Relaxed structures from a DFT study of a Ga dangling bond (backed by three N) near the interface of SiO2 on the polar faces of Al0.25Ga0.75N

They can include metastable forms and reference structures, such as a clean host or a free molecule. Learned potentials proposed many of the starting structures, and made any amorphous part.

A reaction's end (Al20Ga59H7N75O73Si33, charge +1), relaxed in r2SCAN:
267
Lattice="11.4786 0 0 -0.4415 11.4701 0 0.8757 -0.6175 24.9292" pbc="T T T"
N 8.497 7.167 0.492
N 2.3 8.832 0.452
N 4.627 11.057 0.589
N 9.406 4.149 0.694
N 3.296 5.711 0.73
N 0.162 6.44 0.715
N 5.423 7.926 0.691
N 6.243 4.887 0.754
N 7.789 10.317 0.849
N 1.883 0.409 0.87
N 10.377 1.125 0.936
N 7.228 1.897 0.872
N 1.036 3.389 0.856
N 10.757 9.557 0.852
N 4.136 2.691 0.957
Ga 10.294 7.706 1.234
Ga 4.096 9.295 1.214
Ga 6.796 0.077 1.348
Ga 3.748 0.842 1.306
Ga 11.157 4.694 1.344
Ga 8.033 5.399 1.255
Ga 1.923 7.027 1.271
Ga 7.223 8.508 1.305
Al 1.055 10.06 1.283
Ga 9.017 2.385 1.408
Ga 2.789 3.968 1.43
Al 5.022 6.168 1.379
Al 9.489 10.849 1.44
Al 0.597 1.65 1.459
Ga 5.913 3.163 1.502
N 10.28 7.719 3.222
N 4.112 9.224 3.226
N 1.106 9.982 3.208
N 6.781 0.085 3.305
N 3.732 0.852 3.288
N 0.632 1.642 3.327
N 11.176 4.688 3.296
N 8.041 5.447 3.251
N 5.012 6.216 3.284
N 1.977 7.012 3.267
N 7.166 8.481 3.263
N 9.451 10.792 3.319
N 8.98 2.402 3.357
N 5.915 3.202 3.418
N 2.813 3.994 3.368
Ga 1.956 0.327 3.875
Ga 10.331 1.122 3.93
Ga 4.127 2.65 3.943
Ga 1.037 3.433 3.947
Ga 9.397 4.207 3.924
Al 6.324 4.973 3.918
Al 3.268 5.746 3.907
Ga 0.17 6.481 3.875
Ga 8.521 7.22 3.893
Al 5.429 7.987 3.862
Al 2.389 8.76 3.882
Ga 10.789 9.499 3.864
Ga 7.667 10.271 3.913
Ga 4.579 11.019 3.914
Ga 7.216 1.87 3.966
N 1.946 0.341 5.829
N 6.332 4.972 5.821
N 3.24 5.756 5.817
N 5.423 8.027 5.783
N 2.413 8.741 5.819
N 10.783 9.511 5.825
N 10.328 1.112 5.873
N 7.199 1.837 5.909
N 4.121 2.648 5.889
N 1.002 3.443 5.885
N 9.45 4.213 5.88
N 0.193 6.453 5.867
N 8.532 7.246 5.861
N 7.632 10.309 5.881
N 4.607 11.008 5.889
Al 11.191 4.693 6.45
Al 1.94 6.985 6.417
Al 4.151 9.258 6.448
Ga 1.068 10.034 6.45
Ga 9.438 10.783 6.443
Al 6.772 0.087 6.482
Ga 3.709 0.84 6.475
Ga 0.626 1.622 6.472
Ga 8.988 2.395 6.454
Ga 5.904 3.184 6.483
Ga 2.789 3.957 6.452
Ga 8.086 5.458 6.508
Ga 5.019 6.247 6.495
Ga 10.311 7.744 6.458
Ga 7.181 8.508 6.489
N 11.195 4.667 8.346
N 1.947 6.965 8.332
N 6.773 0.106 8.387
N 3.683 0.885 8.438
N 0.661 1.579 8.427
N 8.987 2.384 8.382
N 5.874 3.224 8.445
N 2.819 3.917 8.396
N 10.287 7.772 8.44
N 4.19 9.233 8.371
N 1.079 10.099 8.433
N 9.45 10.771 8.395
N 8.041 5.439 8.474
N 5.072 6.248 8.5
N 7.141 8.482 8.47
Al 4.126 2.673 8.941
Ga 0.149 6.456 8.906
Ga 2.397 8.767 8.918
Ga 10.321 1.107 8.976
Ga 7.216 1.909 9.022
Ga 1.045 3.389 9.039
Ga 9.425 4.162 9.013
Ga 3.293 5.678 9.025
Ga 10.796 9.56 9.049
Ga 7.668 10.284 9.003
Ga 4.571 11.046 9.027
Al 1.972 0.375 9.054
Al 6.321 4.944 9.126
Ga 8.5 7.231 9.073
Al 5.429 8.008 9.149
N 4.092 2.727 10.781
N 10.316 1.112 10.886
N 9.443 4.103 10.929
N 0.187 6.496 10.869
N 2.382 8.696 10.86
N 7.709 10.284 10.925
N 2.002 0.393 11.009
N 7.266 1.914 10.981
N 0.998 3.316 10.998
N 3.22 5.717 11.017
N 4.544 11.025 11.022
N 6.315 4.927 11.09
N 8.535 7.228 11.064
N 10.845 9.568 11.135
Al 1.92 6.963 11.178
N 5.361 8.078 11.155
Ga 10.329 7.732 11.438
Ga 6.803 0.113 11.522
Ga 3.821 1.006 11.528
Ga 11.199 4.661 11.525
Al 0.563 1.539 11.573
Al 9.031 2.364 11.559
Ga 5.824 3.075 11.581
Ga 1.228 10.066 11.612
Ga 9.429 10.845 11.565
Ga 2.765 3.89 11.66
Ga 8.143 5.367 11.66
Ga 7.214 8.554 11.704
Al 3.967 9.341 11.663
Ga 4.985 6.21 11.808
O 5.066 1.958 13.032
O 2.658 9.772 13.113
O 11.727 0.948 13.19
H 2.8 3.795 13.18
O 11.296 5.284 13.227
O 6.952 -0.095 13.289
O 9.334 2.144 13.251
H 10.662 8.416 13.321
O 8.615 5.192 13.387
O 7.598 8.905 13.464
O 4.997 6.039 13.631
O 9.101 11.044 13.748
H 10.429 7.837 13.772
Si 10.312 1.091 13.972
Si 7.516 10.401 14.057
Si 10.01 5.227 14.183
Si 5.196 2.262 14.646
O 3.256 7.694 14.575
Si 3 9.279 14.685
O 6.367 3.409 14.762
O 4.402 10.027 14.899
Si 4.131 6.363 14.955
O 3.723 2.709 15.145
O 10.002 6.596 15.105
O 10.175 4.025 15.224
O 2.994 5.229 15.229
O 10.629 1.475 15.505
O 5.611 1.004 15.556
O 6.92 10.462 15.568
O 1.154 3.247 15.678
Si 2.691 3.751 15.826
O 1.887 9.54 15.824
O 7.719 5.605 15.871
Si 5.37 10.904 15.86
Si 11.074 2.967 16.026
Si 7.096 4.084 16.057
O 5.021 6.609 16.326
Si 8.891 6.698 16.28
O 8.615 8.297 16.514
O 10.92 9.642 16.63
O 8.13 3.036 16.724
O 5.896 4.289 17.129
Si 0.965 9.389 17.174
O 4.867 10.555 17.344
O 2.972 3.794 17.392
Si 9.472 9.411 17.353
O 10.614 3.085 17.581
O 8.628 10.773 17.618
Si 5.566 5.787 17.657
O 9.448 6.191 17.712
O 1.069 7.926 17.906
Si 9.053 2.986 18.073
O 1.425 10.534 18.243
O 6.907 6.304 18.463
O 4.371 5.656 18.724
Si 3.123 4.615 18.756
O 9.876 8.925 18.846
Si 5.365 -0.46 18.901
O 8.861 1.609 18.867
Si 8.415 5.801 18.91
Si 8.47 0.054 18.953
O 1.813 5.537 18.98
O 6.896 -0.073 19.14
O 4.484 0.891 19.105
O 8.56 4.189 19.054
Si 1.374 7.065 19.28
Si 1.685 -0.368 19.772
O 3.401 3.436 19.81
O 4.449 9.726 19.788
O 2.1 1.183 19.964
O 2.597 7.817 20.015
Si 3.587 1.855 20.077
Si 9.949 9.852 20.191
O 11.189 10.877 20.193
O 8.892 6.521 20.266
O 11.562 6.898 20.264
O 8.654 10.799 20.262
Si 3.269 9.108 20.721
O 2.15 10.272 20.818
Si 10.175 7.133 21.053
O 10.03 8.725 21.325
O 4.347 1.887 21.498
O 5.796 -0.262 22.078
O 3.647 8.656 22.242
Si 5.256 1.153 22.591
O 10.093 6.451 22.551
O 5.351 4.172 23.245
O 1.556 7.309 23.246
O 6.153 8.63 23.161
O 11.483 4.277 23.291
O 6.456 1.927 23.371
O 10.203 1.909 23.39
O 8.786 4.102 23.392
O 2.756 4.693 23.352
O 7.399 6.245 23.4
O 1.556 0.876 23.502
O 4.681 6.601 23.545
Ga 6.027 10.37 23.52
O 8.213 -0.569 23.571
O 8.739 8.319 23.578
Si 2.703 8.375 23.551
O 10.349 10.34 23.623
O 4.14 0.646 23.736
Ga 7.024 3.708 23.729
Ga 1.196 5.568 23.684
Si 8.957 6.731 23.677
O 2.009 9.858 23.677
Si 10.215 3.455 23.802
Si 6.152 7.23 23.84
Ga 11.289 0.585 23.88
Si 4.207 5.067 23.854
Si 2.725 -0.06 24.036
Si 8.874 9.849 24.002
H 8.068 1.253 24.775
H 1.941 2.762 24.759
H 11.577 9.034 24.76
H 5.104 2.118 24.872

A reaction's end (Al20Ga59H7N75O73Si33, charge +1), relaxed in HSE06:
267
Lattice="11.4786 0 0 -0.4415 11.4701 0 0.8757 -0.6175 24.9292" pbc="T T T"
N 8.498 7.179 0.495
N 2.303 8.837 0.458
N 4.628 11.063 0.6
N 9.407 4.158 0.697
N 3.298 5.716 0.732
N 0.166 6.445 0.723
N 5.425 7.933 0.699
N 6.243 4.893 0.756
N 1.887 0.413 0.88
N 10.375 1.134 0.943
N 7.228 1.904 0.881
N 1.038 3.393 0.864
N 10.76 9.565 0.856
N 7.788 10.32 0.857
N 4.137 2.694 0.964
Ga 10.299 7.714 1.24
Ga 4.097 9.3 1.223
Ga 3.75 0.847 1.321
Ga 8.032 5.408 1.256
Ga 1.926 7.033 1.276
Ga 7.223 8.512 1.313
Al 1.058 10.064 1.29
Ga 6.798 0.084 1.358
Ga 9.016 2.394 1.415
Ga 2.792 3.973 1.435
Ga 11.158 4.698 1.351
Al 5.023 6.173 1.383
Al 9.491 10.855 1.445
Al 0.596 1.654 1.466
Ga 5.912 3.17 1.508
N 8.04 5.454 3.248
N 10.279 7.724 3.221
N 4.111 9.23 3.227
N 1.107 9.985 3.21
N 6.78 0.091 3.309
N 3.732 0.858 3.294
N 0.632 1.647 3.33
N 11.174 4.695 3.297
N 5.011 6.222 3.285
N 1.977 7.017 3.265
N 7.165 8.487 3.263
N 9.449 10.797 3.319
N 8.979 2.41 3.36
N 5.915 3.208 3.421
N 2.812 4.001 3.37
Ga 1.956 0.331 3.875
Ga 10.329 1.127 3.928
Ga 4.127 2.658 3.945
Ga 1.034 3.44 3.947
Ga 9.395 4.214 3.927
Al 6.325 4.98 3.919
Al 3.266 5.754 3.91
Ga 0.17 6.486 3.876
Ga 8.518 7.225 3.894
Al 5.428 7.992 3.863
Al 2.389 8.762 3.885
Ga 10.787 9.503 3.862
Ga 7.665 10.277 3.915
Ga 4.579 11.023 3.917
Ga 7.215 1.876 3.968
N 1.943 0.344 5.824
N 6.33 4.978 5.818
N 3.237 5.762 5.817
N 5.422 8.032 5.778
N 2.409 8.743 5.818
N 10.779 9.516 5.816
N 10.324 1.116 5.867
N 7.197 1.843 5.906
N 4.119 2.653 5.888
N 0.999 3.449 5.881
N 9.446 4.22 5.878
N 0.191 6.458 5.858
N 8.529 7.252 5.852
N 7.629 10.313 5.878
N 4.604 11.013 5.886
Ga 8.986 2.401 6.448
Ga 2.787 3.963 6.444
Al 11.189 4.702 6.447
Al 1.933 6.987 6.42
Al 4.151 9.259 6.441
Ga 1.061 10.038 6.444
Ga 9.436 10.786 6.441
Al 6.771 0.092 6.477
Ga 3.704 0.845 6.469
Ga 0.621 1.626 6.461
Ga 5.902 3.191 6.478
Ga 8.083 5.47 6.508
Ga 5.017 6.254 6.489
Ga 10.308 7.748 6.454
Ga 7.18 8.512 6.489
N 11.19 4.674 8.34
N 1.935 6.967 8.337
N 6.767 0.113 8.378
N 3.677 0.888 8.43
N 0.653 1.582 8.411
N 8.983 2.389 8.373
N 5.871 3.231 8.438
N 2.818 3.923 8.383
N 10.281 7.775 8.413
N 4.189 9.236 8.359
N 1.07 10.1 8.417
N 9.445 10.774 8.387
N 8.038 5.451 8.469
N 5.068 6.254 8.488
N 7.141 8.486 8.462
Al 4.123 2.679 8.925
Ga 0.122 6.468 8.924
Ga 2.393 8.775 8.895
Al 1.96 0.375 9.029
Ga 10.316 1.11 8.96
Ga 7.213 1.915 9.01
Ga 1.044 3.392 9.014
Ga 9.417 4.17 8.994
Ga 3.291 5.683 9.011
Ga 7.662 10.288 8.988
Ga 4.567 11.046 9.009
Al 6.319 4.955 9.117
Ga 8.514 7.245 9.092
Al 5.43 8.013 9.14
Ga 10.784 9.545 9.055
N 4.09 2.727 10.766
N 2.371 8.703 10.834
N 10.306 1.126 10.873
N 9.435 4.118 10.913
N 0.166 6.498 10.873
N 7.699 10.296 10.912
N 1.99 0.392 10.987
N 7.264 1.921 10.968
N 1 3.316 10.965
N 3.215 5.727 11
N 4.535 11.027 11.003
N 6.308 4.934 11.084
Al 1.9 6.966 11.121
N 8.541 7.242 11.054
N 5.356 8.085 11.145
N 10.832 9.579 11.08
Ga 6.794 0.118 11.502
Ga 3.8 0.998 11.467
Al 0.557 1.549 11.544
Al 9.029 2.38 11.532
Ga 11.208 4.671 11.468
Ga 1.189 10.056 11.546
Ga 9.435 10.842 11.51
Ga 5.821 3.081 11.56
Ga 2.759 3.897 11.631
Ga 8.143 5.399 11.617
Al 3.952 9.34 11.646
Ga 10.336 7.749 11.674
Ga 7.223 8.556 11.683
Ga 4.975 6.224 11.79
O 5.077 2 13.025
O 2.696 9.716 13.104
O 11.728 0.983 13.171
O 9.361 2.22 13.236
H 2.795 3.799 13.157
O 11.312 5.094 13.243
H 10.55 7.901 13.228
O 6.93 -0.077 13.273
O 8.614 5.203 13.374
O 7.601 8.939 13.448
O 4.985 6.069 13.623
O 9.08 11.101 13.728
Si 10.311 1.127 13.935
Si 7.51 10.436 14.028
Si 10.003 5.083 14.122
H 10.134 7.358 14.527
Si 5.185 2.26 14.635
O 3.261 7.687 14.668
Si 3.006 9.27 14.683
O 6.357 3.403 14.804
O 4.393 10.029 14.927
Si 4.141 6.353 14.962
O 3.71 2.696 15.139
O 10.001 6.567 15.105
O 3.004 5.217 15.224
O 10.155 4.087 15.346
O 5.598 1.005 15.548
O 10.622 1.51 15.474
O 6.925 10.482 15.547
O 1.147 3.267 15.712
Si 2.697 3.747 15.825
O 1.864 9.543 15.799
O 7.736 5.56 15.869
Si 5.375 10.911 15.855
Si 11.078 2.963 16.056
Si 7.094 4.034 16.098
O 5.05 6.549 16.336
Si 8.829 6.658 16.346
O 8.631 8.258 16.504
O 10.905 9.61 16.626
O 8.144 3.004 16.755
O 5.934 4.257 17.195
Si 0.966 9.385 17.156
O 3.007 3.797 17.384
Si 9.468 9.395 17.363
O 4.904 10.569 17.351
O 10.623 3.035 17.614
O 8.604 10.735 17.634
Si 5.577 5.758 17.683
O 9.461 6.143 17.721
O 1.071 7.929 17.905
Si 9.064 2.944 18.102
O 1.41 10.54 18.215
O 6.94 6.285 18.459
Si 3.131 4.603 18.757
O 4.391 5.634 18.754
O 9.863 8.896 18.846
Si 5.366 -0.462 18.908
O 8.868 1.57 18.891
Si 8.43 5.761 18.94
Si 8.461 0.021 18.977
O 1.823 5.534 18.951
O 4.485 0.888 19.105
O 8.578 4.155 19.078
O 6.893 -0.083 19.181
Si 1.384 7.057 19.27
Si 1.677 -0.382 19.749
O 3.378 3.419 19.808
O 4.436 9.726 19.787
O 2.104 1.16 19.961
O 2.614 7.794 20
Si 3.584 1.842 20.079
Si 9.954 9.83 20.187
O 11.176 10.869 20.151
O 8.919 6.499 20.271
O 11.577 6.877 20.259
O 8.65 10.758 20.272
Si 3.262 9.092 20.715
O 2.119 10.232 20.786
Si 10.199 7.117 21.063
O 10.064 8.709 21.318
O 4.347 1.883 21.494
O 5.795 -0.251 22.104
O 3.634 8.65 22.234
Si 5.249 1.163 22.602
O 10.091 6.456 22.56
O 5.366 4.21 23.234
O 6.149 8.64 23.177
O 11.481 4.295 23.299
O 1.564 7.312 23.262
O 6.438 1.95 23.375
O 10.218 1.926 23.392
O 8.787 4.108 23.4
O 2.769 4.704 23.356
O 7.403 6.263 23.407
O 1.555 0.873 23.522
Ga 6.029 10.378 23.539
O 8.213 -0.563 23.59
O 4.68 6.62 23.56
O 8.744 8.333 23.574
Si 2.71 8.377 23.562
O 10.344 10.351 23.639
O 4.132 0.664 23.742
Ga 7.025 3.721 23.735
Ga 1.209 5.57 23.699
Si 8.957 6.747 23.687
O 2.031 9.865 23.683
Si 10.218 3.468 23.809
Ga 11.288 0.595 23.893
Si 4.216 5.082 23.859
Si 6.154 7.24 23.853
Si 8.874 9.856 24.018
Si 2.728 -0.054 24.052
H 8.068 1.257 24.786
H 1.941 2.757 24.77
H 11.581 9.047 24.766
H 5.105 2.113 24.88

A reaction's end (Al20Ga59H7N75O73Si33, charge +1), relaxed in HSE06:
267
Lattice="11.4786 0 0 -0.4415 11.4701 0 0.8757 -0.6175 24.9292" pbc="T T T"
N 8.5 7.175 0.497
N 2.307 8.835 0.463
N 4.629 11.061 0.604
N 9.409 4.155 0.704
N 3.299 5.714 0.737
N 0.168 6.443 0.727
N 5.426 7.93 0.704
N 6.244 4.89 0.761
N 1.889 0.411 0.885
N 10.377 1.131 0.949
N 7.23 1.902 0.885
N 1.039 3.391 0.868
N 10.762 9.56 0.862
N 7.79 10.318 0.866
N 4.139 2.691 0.967
Ga 10.299 7.71 1.24
Ga 4.099 9.298 1.223
Ga 3.752 0.845 1.322
Ga 8.033 5.405 1.256
Ga 1.927 7.032 1.277
Ga 7.225 8.508 1.312
Al 1.06 10.062 1.289
Ga 6.798 0.082 1.358
Ga 9.018 2.391 1.417
Ga 2.793 3.97 1.435
Ga 11.16 4.697 1.352
Al 5.024 6.171 1.385
Al 9.493 10.853 1.447
Al 0.598 1.651 1.467
Ga 5.914 3.168 1.509
N 10.281 7.72 3.227
N 4.113 9.227 3.231
N 1.109 9.982 3.213
N 6.781 0.087 3.313
N 3.734 0.854 3.298
N 0.634 1.644 3.333
N 11.177 4.692 3.302
N 8.042 5.45 3.252
N 5.012 6.218 3.288
N 1.978 7.013 3.271
N 7.167 8.482 3.267
N 9.452 10.793 3.324
N 8.981 2.405 3.364
N 5.916 3.204 3.424
N 2.814 3.997 3.373
Ga 1.958 0.328 3.876
Ga 10.332 1.124 3.929
Ga 4.128 2.654 3.947
Ga 1.038 3.436 3.947
Ga 9.397 4.21 3.926
Al 6.326 4.975 3.919
Al 3.269 5.749 3.91
Ga 0.171 6.483 3.878
Ga 8.52 7.222 3.896
Al 5.43 7.989 3.863
Al 2.392 8.759 3.885
Ga 10.79 9.5 3.863
Ga 7.666 10.273 3.914
Ga 4.581 11.02 3.918
Ga 7.216 1.872 3.969
N 1.946 0.341 5.829
N 6.332 4.973 5.82
N 3.24 5.756 5.819
N 5.423 8.027 5.781
N 2.412 8.741 5.821
N 10.783 9.511 5.824
N 10.328 1.112 5.871
N 7.199 1.839 5.91
N 4.12 2.649 5.891
N 1.002 3.443 5.883
N 9.448 4.214 5.88
N 0.192 6.454 5.868
N 8.531 7.247 5.861
N 7.631 10.309 5.88
N 4.606 11.009 5.89
Ga 8.988 2.395 6.45
Ga 2.788 3.957 6.448
Al 11.191 4.692 6.446
Al 1.94 6.985 6.415
Al 4.153 9.257 6.443
Ga 1.066 10.036 6.444
Ga 9.437 10.783 6.439
Al 6.772 0.087 6.479
Ga 3.707 0.841 6.472
Ga 0.625 1.622 6.467
Ga 5.902 3.185 6.479
Ga 8.084 5.46 6.504
Ga 5.02 6.249 6.489
Ga 10.31 7.745 6.456
Ga 7.179 8.51 6.485
N 11.192 4.665 8.34
N 1.946 6.964 8.332
N 6.771 0.106 8.382
N 3.681 0.883 8.433
N 0.658 1.578 8.42
N 8.986 2.383 8.376
N 5.872 3.224 8.44
N 2.816 3.917 8.39
N 10.284 7.772 8.436
N 4.19 9.233 8.363
N 1.076 10.098 8.425
N 9.448 10.769 8.388
N 8.039 5.439 8.468
N 5.072 6.248 8.49
N 7.14 8.482 8.463
Al 4.124 2.673 8.931
Ga 0.145 6.453 8.892
Ga 2.398 8.771 8.903
Al 1.968 0.375 9.043
Ga 10.319 1.105 8.964
Ga 7.214 1.909 9.012
Ga 1.043 3.387 9.031
Ga 9.421 4.161 9.003
Ga 3.296 5.675 9.014
Ga 10.794 9.56 9.042
Ga 7.665 10.284 8.993
Ga 4.57 11.044 9.016
Al 6.319 4.945 9.121
Ga 8.495 7.229 9.066
Al 5.428 8.007 9.14
N 4.089 2.724 10.771
N 2.378 8.697 10.843
N 10.311 1.108 10.871
N 9.439 4.104 10.918
N 0.185 6.494 10.852
N 7.707 10.285 10.914
N 1.999 0.389 10.999
N 7.262 1.913 10.968
N 0.992 3.316 10.989
N 3.218 5.717 11.001
N 4.539 11.023 11.009
N 6.31 4.927 11.084
Al 1.918 6.962 11.137
N 8.533 7.227 11.055
N 5.358 8.076 11.143
N 10.842 9.565 11.127
Ga 10.328 7.729 11.418
Ga 6.799 0.112 11.506
Ga 3.814 1.001 11.5
Al 9.03 2.363 11.538
Ga 11.194 4.661 11.516
Al 0.556 1.537 11.553
Ga 5.822 3.074 11.569
Ga 2.761 3.89 11.642
Al 3.962 9.337 11.648
Ga 1.224 10.061 11.593
Ga 9.426 10.844 11.556
Ga 8.139 5.365 11.652
Ga 7.211 8.556 11.688
Ga 4.978 6.213 11.798
O 5.066 1.981 13.025
O 2.666 9.737 13.104
O 11.721 0.937 13.166
O 9.338 2.147 13.228
H 2.798 3.798 13.167
O 11.269 5.304 13.208
O 6.938 -0.098 13.271
H 10.663 8.44 13.321
O 8.604 5.185 13.38
O 7.591 8.915 13.445
O 4.979 6.063 13.622
H 10.443 7.838 13.747
O 9.087 11.052 13.719
Si 10.309 1.092 13.947
Si 7.505 10.407 14.037
Si 9.995 5.228 14.176
Si 5.19 2.265 14.64
O 3.255 7.693 14.623
Si 2.992 9.274 14.688
O 6.356 3.411 14.778
O 4.38 10.038 14.912
Si 4.129 6.358 14.96
O 3.718 2.703 15.142
O 9.982 6.591 15.101
O 10.186 4.024 15.208
O 2.995 5.219 15.216
O 5.606 1.004 15.541
O 10.632 1.475 15.476
O 6.912 10.466 15.548
O 1.155 3.24 15.676
Si 2.69 3.748 15.821
O 1.864 9.541 15.811
O 7.712 5.594 15.879
Si 5.367 10.909 15.854
Si 11.075 2.961 16.009
Si 7.093 4.075 16.069
O 5.025 6.575 16.33
Si 8.882 6.687 16.282
O 8.608 8.283 16.524
O 10.907 9.63 16.635
O 8.137 3.032 16.721
O 5.908 4.27 17.154
Si 0.955 9.386 17.167
O 4.889 10.569 17.347
O 2.97 3.803 17.384
Si 9.462 9.399 17.357
O 10.615 3.068 17.564
O 8.613 10.756 17.623
Si 5.57 5.768 17.667
O 9.443 6.178 17.709
O 1.072 7.93 17.911
Si 9.059 2.976 18.065
O 1.413 10.536 18.229
O 6.909 6.286 18.474
O 4.374 5.642 18.731
Si 3.12 4.61 18.755
O 9.87 8.922 18.849
Si 5.372 -0.461 18.905
O 8.864 1.599 18.856
Si 8.419 5.785 18.91
Si 8.47 0.047 18.955
O 1.815 5.537 18.98
O 4.491 0.887 19.11
O 8.573 4.175 19.052
O 6.9 -0.077 19.162
Si 1.377 7.064 19.279
Si 1.683 -0.377 19.759
O 3.391 3.423 19.801
O 4.45 9.726 19.788
O 2.107 1.168 19.962
O 2.608 7.806 20.009
Si 3.588 1.847 20.076
Si 9.949 9.85 20.188
O 11.191 10.868 20.186
O 8.904 6.506 20.261
O 11.568 6.903 20.268
O 8.662 10.803 20.262
Si 3.27 9.099 20.715
O 2.143 10.252 20.798
Si 10.175 7.132 21.05
O 10.025 8.723 21.32
O 4.345 1.887 21.497
O 5.8 -0.248 22.104
O 3.639 8.654 22.238
Si 5.249 1.165 22.6
O 10.082 6.462 22.551
O 5.365 4.21 23.241
O 6.146 8.639 23.185
O 11.479 4.295 23.306
O 1.567 7.311 23.269
O 6.436 1.949 23.381
O 10.217 1.923 23.402
O 8.788 4.109 23.41
O 2.767 4.7 23.365
O 7.399 6.258 23.412
O 1.556 0.873 23.531
Ga 6.03 10.379 23.537
O 8.215 -0.564 23.601
O 4.677 6.62 23.567
O 8.735 8.328 23.59
Si 2.714 8.376 23.561
O 4.135 0.659 23.744
Ga 7.025 3.72 23.734
Ga 1.208 5.571 23.697
Si 8.956 6.742 23.683
O 2.03 9.861 23.694
O 10.346 10.344 23.654
Si 10.218 3.466 23.814
Ga 11.288 0.59 23.893
Si 4.215 5.081 23.863
Si 6.154 7.238 23.856
Si 8.874 9.852 24.025
Si 2.731 -0.057 24.054
H 8.07 1.255 24.791
H 1.942 2.755 24.774
H 11.582 9.043 24.772
H 5.109 2.109 24.883
